Relaxed surfaces of MoCrTiO6 (P42nm)

Miller indices refer to the conventional cell with roughly a = 4.6 Å, c = 8.9 Å. A slab's termination, or an adsorbate's site, needn't be the most stable one. Unless it was free, the lattice is the bulk crystal's, which may come from another functional.

A (110) slab (8 Cr, 8 Mo, 48 O and 8 Ti atoms, net moment 32 μB), relaxed in r2SCAN:
72
Lattice="6.4695 0 0 0 9.0102 0 0 0 27.0154" pbc="T T F"
O 0 2.989 7.239
O 0 8.973 7.303
O 0 5.894 7.393
Ti 0 1.319 8.346
Mo 0 4.383 8.356
O 2.012 1.452 8.491
O 4.458 1.452 8.491
O 1.998 4.508 8.489
O 4.471 4.508 8.489
Cr 0 7.467 8.532
O 2.005 7.481 8.468
O 4.465 7.481 8.468
Cr 3.235 2.989 8.763
Ti 3.235 5.984 8.839
Mo 3.235 8.974 8.883
O 0 3.138 9.802
O 0 5.983 9.847
O 0 8.995 9.851
O 3.235 2.948 10.637
O 3.235 6.047 10.615
O 3.235 8.967 10.636
Cr 0 3.03 11.743
Ti 0 6.009 11.697
O 1.282 1.49 11.819
O 5.187 1.49 11.819
O 1.29 4.518 11.826
O 5.18 4.518 11.826
Mo 0 9.001 11.785
O 1.282 7.487 11.88
O 5.187 7.487 11.88
Mo 3.235 4.504 11.975
Cr 3.235 7.495 12.025
Ti 3.235 1.606 12.075
O 3.235 0.026 13.221
O 3.235 5.975 13.206
O 3.235 2.988 13.286
O 0 2.988 13.73
O 0 0.026 13.794
O 0 5.975 13.809
Ti 0 1.606 14.941
Mo 0 4.504 15.041
Cr 0 7.495 14.991
O 1.953 7.487 15.135
O 4.517 7.487 15.135
O 1.952 1.49 15.197
O 4.517 1.49 15.197
O 1.945 4.518 15.189
O 4.524 4.518 15.189
Mo 3.235 9.001 15.231
Cr 3.235 3.03 15.272
Ti 3.235 6.009 15.318
O 0 2.948 16.379
O 0 6.047 16.401
O 0 8.967 16.38
O 3.235 3.138 17.213
O 3.235 5.983 17.168
O 3.235 8.995 17.165
Mo 0 8.974 18.132
Ti 0 5.984 18.177
Cr 0 2.989 18.252
O 1.223 1.452 18.525
O 5.246 1.452 18.525
O 1.236 4.508 18.527
O 5.233 4.508 18.527
O 1.23 7.481 18.548
Cr 3.235 7.467 18.483
O 5.24 7.481 18.548
Ti 3.235 1.319 18.669
Mo 3.235 4.383 18.659
O 3.235 5.894 19.622
O 3.235 8.973 19.712
O 3.235 2.989 19.776
